Relaxed surfaces of Y2BiO2 (I4/mmm)

Miller indices refer to the conventional cell with roughly a = 3.8 Å, c = 13.2 Å. A slab's termination, or an adsorbate's site, needn't be the most stable one. Unless it was free, the lattice is the bulk crystal's, which may come from another functional.

A (101) slab (8 Bi, 16 O and 16 Y atoms), relaxed in PBEsol:
40
Lattice="7.2055 0 0 2.043 7.3966 0 0 0 30.0501" pbc="T T F"
Bi 7.069 0.005 8.241
O 3.631 1.003 8.508
O 4.822 4.624 8.48
Y 6.137 6.316 8.824
Y 5.119 2.52 8.888
Y 3.261 5.105 10.041
Y 2.15 1.358 10.077
O 3.636 2.973 10.376
O 4.754 6.65 10.426
Bi 7.283 3.939 11.195
Bi 6.238 0.265 11.261
O 3.651 4.968 12.235
O 2.637 1.254 12.25
Y 4.138 2.843 12.554
Y 5.184 6.521 12.593
Y 1.09 1.693 13.777
Y 2.106 5.385 13.775
O 2.604 3.263 14.099
O 3.626 6.957 14.104
Bi 5.189 0.569 14.962
Bi 6.158 4.258 15.088
O 2.558 5.267 15.946
O 1.537 1.564 15.951
Y 3.051 3.134 16.273
Y 4.078 6.839 16.276
Y 7.208 1.984 17.496
Y 8.206 5.703 17.458
O 1.504 3.573 17.8
O 2.533 7.255 17.815
Bi 5.109 4.562 18.789
Bi 4.064 0.888 18.855
O 8.636 5.573 19.624
O 7.71 1.854 19.674
Y 1.991 3.469 19.973
Y 2.923 7.118 20.009
Y 6.228 2.307 21.163
Y 7.253 5.908 21.226
O 7.716 3.824 21.542
O 6.525 0.203 21.57
Bi 4.277 4.822 21.81

A (103) slab (5 Bi, 10 O and 10 Y atoms), relaxed in PBEsol:
25
Lattice="3.8368 0 0 -1.9184 8.8137 0 0 0 28.3764" pbc="T T F"
O 1.918 2.462 7.61
Y 0 3.274 8.299
Bi 1.918 6.201 8.399
Y 1.918 0.411 8.464
O 0 1.237 9.096
O 1.918 0.034 10.584
Y 0 0.844 11.311
Bi 1.918 3.73 11.329
Y 0 6.732 11.281
O 1.918 7.579 12.012
O 0 6.323 13.456
Bi 1.918 1.298 14.188
Y 0 4.253 14.205
Y 1.918 7.156 14.172
O 1.918 5.086 14.921
O 0 3.83 16.364
Bi 0 7.679 17.048
Y 0 1.751 17.065
Y 1.918 4.677 17.095
O 1.918 2.561 17.793
O 0 1.358 19.281
Y 1.918 2.184 19.913
Bi 0 5.208 19.977
Y 1.918 8.135 20.077
O 1.918 0.133 20.766

A (104) slab (18 Bi, 36 O and 36 Y atoms), relaxed in PBEsol:
90
Lattice="7.6736 0 0 0 20.3413 0 0 0 26.6317" pbc="T T F"
O 1.889 5.184 7.719
O 5.786 5.186 7.715
Bi 0 0.331 7.767
Y 1.788 3.064 8.284
Y 5.886 3.067 8.282
Y 3.838 5.806 8.507
Y 0 5.968 8.518
O 3.842 13.652 8.683
O 7.667 13.658 8.679
O 3.838 3.571 8.873
Bi 1.954 8.715 8.864
Bi 5.727 8.731 8.85
O 0 3.879 9.161
Y 3.844 11.529 9.344
Y 7.665 11.532 9.337
Y 1.918 14.359 9.456
Y 5.754 14.372 9.461
O 1.915 12.288 10.069
O 5.757 12.31 10.097
Bi 0.019 17.143 10.243
O 1.902 2.262 10.299
O 5.772 2.269 10.302
Bi 3.811 17.063 10.301
Y 1.813 0.052 10.606
Y 5.862 0.066 10.591
Y 3.836 2.909 11.072
Y 0.001 2.973 11.195
O 3.836 0.679 11.282
O 3.843 10.929 11.426
O 7.666 10.922 11.415
O 0.001 0.808 11.547
Bi 5.677 5.759 11.543
Bi 1.998 5.738 11.563
Y 7.666 8.732 11.841
Y 3.844 8.735 11.858
Y 1.915 11.614 12.218
Y 5.758 11.633 12.237
Bi 3.787 14.61 12.515
Bi 0.042 14.654 12.467
O 5.772 19.634 12.645
O 1.913 9.46 12.668
O 5.76 9.488 12.7
O 1.902 19.624 12.67
Y 5.761 17.483 13.045
Y 1.914 17.489 13.184
Y 3.842 20.338 13.448
Y 7.668 0.003 13.587
O 7.669 7.998 13.932
O 3.842 8.025 13.963
O 3.853 18.203 13.962
O 7.657 18.193 13.987
Bi 1.968 2.876 14.117
Bi 5.713 2.832 14.165
Y 3.841 5.872 14.414
Y 7.671 5.852 14.395
Y 1.911 8.751 14.774
Y 5.763 8.753 14.791
Bi 0.078 11.726 15.089
Bi 3.757 11.747 15.069
O 5.754 16.678 15.084
O 1.912 6.556 15.206
O 5.762 6.563 15.217
Y 5.754 14.512 15.437
O 1.919 16.806 15.35
Y 1.92 14.576 15.56
Y 3.942 17.433 16.025
Y 7.566 17.419 16.041
Bi 1.944 0.422 16.331
O 3.854 15.223 16.332
O 7.657 15.217 16.33
Bi 5.736 0.342 16.389
O 7.671 5.175 16.535
O 3.84 5.197 16.563
Y 0.001 3.113 17.17
Y 3.837 3.126 17.176
Y 1.912 5.957 17.287
Y 5.763 5.953 17.295
O 5.755 13.606 17.471
Bi 0.029 8.755 17.781
Bi 3.801 8.77 17.768
O 1.918 13.915 17.759
O 1.914 3.833 17.948
O 5.761 3.827 17.953
Y 5.756 11.518 18.114
Y 1.917 11.68 18.125
Y 3.967 14.421 18.348
Y 7.542 14.418 18.349
O 3.867 12.302 18.913
O 7.643 12.3 18.917
Bi 5.755 17.155 18.865

A (219) slab (10 Bi, 20 O and 20 Y atoms), relaxed in PBEsol:
50
Lattice="8.5793 0 0 -2.5738 10.2068 0 0 0 25.9606" pbc="T T F"
O -1.02 7.294 7.676
Bi 1.311 2.875 7.991
Y -0.067 9.234 7.969
O 1.549 7.867 8.179
Y 0.565 6.007 8.318
O 4.374 8.743 8.661
Bi 6.779 3.81 8.976
Y 7.752 0.518 9.144
Y 5.921 7.344 9.067
O -1.698 9.317 9.345
O 0.89 10.035 9.736
Y 2.635 8.589 9.927
Y 4.294 1.849 10.218
Bi 3.57 5.304 10.234
O 5.987 0.437 10.407
O 0.02 1.011 11.073
Y 0.839 3.076 11.304
Y -0.788 9.911 11.273
Bi -0.067 6.626 11.415
O 2.585 1.716 11.574
O 5.136 2.354 12.152
Y 6.843 0.991 12.408
Y 6.026 4.36 12.406
Bi 5.031 7.744 12.38
O 7.721 2.984 12.72
O 1.716 3.684 13.241
Y 3.412 2.307 13.554
Y 2.594 5.677 13.553
Bi 1.833 9.13 13.581
O 4.302 4.314 13.809
O 6.852 4.952 14.386
Bi 0.925 0.041 14.546
Y 0.019 3.591 14.657
Y -0.927 6.964 14.688
O 0.838 5.657 14.888
O 3.45 6.231 15.554
Bi 5.867 1.363 15.726
Y 5.143 4.819 15.743
Y 4.228 8.286 16.033
O 5.973 6.84 16.224
O -0.018 7.557 16.615
Y 1.685 6.15 16.816
Y 0.942 9.53 16.894
Bi 2.658 2.858 16.984
O 2.489 8.131 17.3
Y 0.293 0.661 17.642
O 5.314 9.007 17.782
Bi -0.453 3.793 17.97
Y -1.649 7.641 17.991
O -0.696 9.58 18.285

A (102) slab (14 Bi, 28 O and 28 Y atoms), relaxed in PBEsol:
70
Lattice="7.6736 0 0 0 15.3986 0 0 0 26.9426" pbc="T T F"
O 0.006 11.321 7.601
O 3.829 11.529 7.635
Y 1.86 12.301 8.186
Y 5.808 12.271 8.195
Bi 7.656 14.958 8.213
Y 0.025 9.512 8.877
Y 3.809 9.594 8.877
Bi 1.963 6.749 9.209
O 1.917 2.993 9.272
O 5.753 3.001 9.284
O 5.76 10.453 9.317
Bi 5.722 6.649 9.383
O 1.909 10.517 9.351
Y 0.007 3.883 9.787
Y 3.825 3.863 9.828
Y 1.867 1.109 10.386
Y 5.802 1.118 10.394
O 3.832 1.954 10.92
Bi 3.852 13.481 10.92
O 0.002 2.064 11.006
O 0.005 9.657 11.023
O 3.829 9.673 11.024
Bi 7.651 13.453 10.962
Y 1.913 10.61 11.595
Y 5.758 10.584 11.576
Y 0.016 7.712 12.088
Y 3.821 7.724 12.101
O 1.906 0.984 12.616
O 5.767 1.002 12.633
Bi 5.727 4.861 12.578
O 5.758 8.672 12.637
Bi 1.951 4.792 12.675
O 1.915 8.698 12.657
Y 0.004 1.946 13.221
Y 3.83 1.912 13.163
Y 1.914 14.46 13.721
Y 5.762 14.494 13.78
O 0.013 0.024 14.326
O 3.825 0.006 14.31
O 0.004 7.708 14.286
O 3.834 7.734 14.306
Bi 7.641 11.615 14.268
Bi 3.865 11.545 14.364
Y 5.771 8.682 14.842
Y 1.903 8.694 14.855
Y 0.005 5.796 15.348
Y 3.834 5.822 15.367
O 1.913 6.749 15.92
O 5.763 6.733 15.918
O 1.917 14.342 15.937
Bi 5.74 2.925 16.022
Bi 1.941 2.953 15.981
O 5.76 14.452 16.023
Y 3.79 15.288 16.549
Y 0.051 15.297 16.557
Y 5.767 12.543 17.115
Y 1.912 12.523 17.156
O 0.009 5.889 17.592
O 3.832 5.953 17.626
Bi 3.87 9.757 17.56
Bi 7.629 9.657 17.734
O 0.002 13.413 17.671
O 3.839 13.405 17.659
Y 5.783 6.812 18.065
Y 1.894 6.894 18.066
Bi 1.936 1.448 18.73
Y 3.784 4.135 18.748
Y 0.059 4.106 18.756
O 5.763 4.877 19.307
O 1.913 5.085 19.341

A (001) slab (4 Bi, 8 O and 8 Y atoms), relaxed in PBEsol:
20
Lattice="3.8368 0 0 0 7.6736 0 0 0 28.6504" pbc="T T F"
Bi 0 0 7.708
Y 1.918 1.756 9.928
Y 1.918 5.918 9.928
O 1.918 3.837 10.719
O 0 1.884 11.028
O 0 5.79 11.028
O 1.918 0 11.204
Y 0 3.837 11.973
Y 0 0 12.225
Bi 1.918 2.076 14.325
Bi 1.918 5.598 14.325
Y 0 0 16.425
Y 0 3.837 16.677
O 1.918 0 17.446
O 0 1.884 17.623
O 0 5.79 17.623
O 1.918 3.837 17.931
Y 1.918 1.756 18.722
Y 1.918 5.918 18.722
Bi 0 0 20.942

A (215) slab (8 Bi, 16 O and 16 Y atoms), relaxed in PBEsol:
40
Lattice="8.5793 0 0 -4.2897 7.9347 0 0 0 26.3862" pbc="T T F"
O 2.438 5.709 7.726
Y 4.01 4.334 7.883
O 5.004 6.044 8.424
Bi 1.742 2.158 8.526
Y 3.43 7.488 8.669
Y 0.832 5.232 9.126
O -0.789 6.552 9.172
Bi 6.596 2.842 9.525
O 1.729 7.05 9.937
Y 4.237 0.439 10.094
Y -2.522 6.083 10.339
O 4.287 7.451 10.639
Bi 3.402 3.708 11.007
O -1.732 7.885 11.4
Y 0.853 1.35 11.529
Y 2.568 7.013 11.976
O 5.133 0.447 12.122
Bi 0.119 4.695 12.557
O 7.709 0.912 12.829
Y 6.011 2.311 12.957
Y -0.863 7.893 13.43
O 1.728 1.357 13.558
Bi 5.029 5.509 13.829
O 4.304 1.822 14.264
Y 2.58 3.191 14.41
Y 0.005 0.919 14.857
O 6.88 2.319 14.986
Bi 1.746 6.496 15.379
O 0.861 2.753 15.747
Y -0.91 4.121 16.047
Y 5.201 1.83 16.292
O 3.419 3.154 16.449
Bi -1.449 7.362 16.861
O 5.937 3.651 17.214
Y 4.316 4.972 17.26
Y 1.718 2.716 17.717
Bi 7.695 0.112 17.86
O 0.144 4.16 17.963
Y 1.137 5.87 18.504
O 2.71 4.495 18.66

A (217) slab (18 Bi, 36 O and 36 Y atoms), relaxed in PBEsol:
90
Lattice="9.02 0 0 -1.632 17.0809 0 0 0 26.7804" pbc="T T F"
Bi 0.388 0.639 7.817
O 4.592 3.171 7.895
O 3.597 11.69 8.019
Y 3.388 1.476 8.268
O 5.256 0.614 8.522
Y 6.576 2.29 8.517
Y 2.437 10.011 8.54
O 4.363 9.196 8.597
Y 5.613 10.953 8.569
Bi -0.111 12.093 8.865
Bi 0.979 3.55 9.017
O 5.491 6.466 9.123
O 4.555 14.972 9.149
Y 4.252 4.758 9.298
Y 3.275 13.317 9.385
O 6.243 4.014 9.847
Y 7.468 5.843 9.823
Y 6.542 14.396 9.816
O 5.283 12.565 9.925
Bi 1.704 7.05 10.145
Bi 0.902 15.712 10.291
Y 4.968 8.136 10.392
O 6.177 10.033 10.45
Y 4.116 16.687 10.375
O 6.944 1.502 10.498
Y -0.046 0.841 11.08
O 7.061 7.583 11.06
Y -0.772 9.461 11.066
O 6.13 16.078 11.138
Bi 3.323 2.019 11.538
Bi 2.562 10.685 11.64
O 7.794 5.047 11.803
O 6.891 13.584 11.823
Y 6.577 3.193 11.87
Y 5.74 11.698 11.899
Y 0.817 4.378 12.327
Y -0.07 12.934 12.313
O 8.585 2.543 12.447
O 7.769 11.073 12.453
Bi 3.118 14.187 12.646
Bi 4.197 5.511 12.822
O -0.349 8.602 13.047
O 0.338 0.021 13.104
Y 7.443 6.784 13.11
Y 6.484 15.282 13.183
Y 1.676 7.905 13.597
O 0.435 6.086 13.676
O -0.511 14.586 13.733
Y 0.717 16.404 13.67
Bi 5.595 0.595 13.958
Bi 5.042 9 14.134
O 1.208 3.563 14.333
O 0.391 12.114 14.327
Y -0.045 1.728 14.453
Y -0.79 10.253 14.468
Y 3.215 2.914 14.911
Y 2.42 11.49 14.882
O 1.998 1.059 14.977
O 1.269 9.603 14.958
Bi 5.598 12.503 15.141
Bi 6.469 4.087 15.242
O 2.03 7.109 15.643
Y 0.818 5.266 15.701
Y -0.088 13.726 15.715
O 1.099 15.605 15.721
O 2.848 4.605 16.283
O 1.983 13.154 16.331
Y 4.044 6.5 16.406
Y 3.192 15.052 16.389
Bi 7.259 7.476 16.489
Bi 6.456 16.137 16.636
O 3.549 2.093 16.933
O 2.878 10.623 16.855
Y 2.324 0.264 16.958
Y 1.618 8.792 16.965
Y 4.885 9.871 17.395
Y 5.54 1.349 17.482
O 3.605 8.215 17.631
O 2.669 16.721 17.658
Bi -0.207 2.557 17.763
Bi -0.749 11.095 17.916
Y 2.547 12.235 18.211
Y 5.723 13.177 18.241
O 3.797 13.991 18.184
Y 3.216 3.817 18.263
O 4.536 5.492 18.258
Y 6.405 4.63 18.512
O 4.563 11.498 18.761
O 5.2 2.936 18.886
Bi 0.385 5.468 18.964
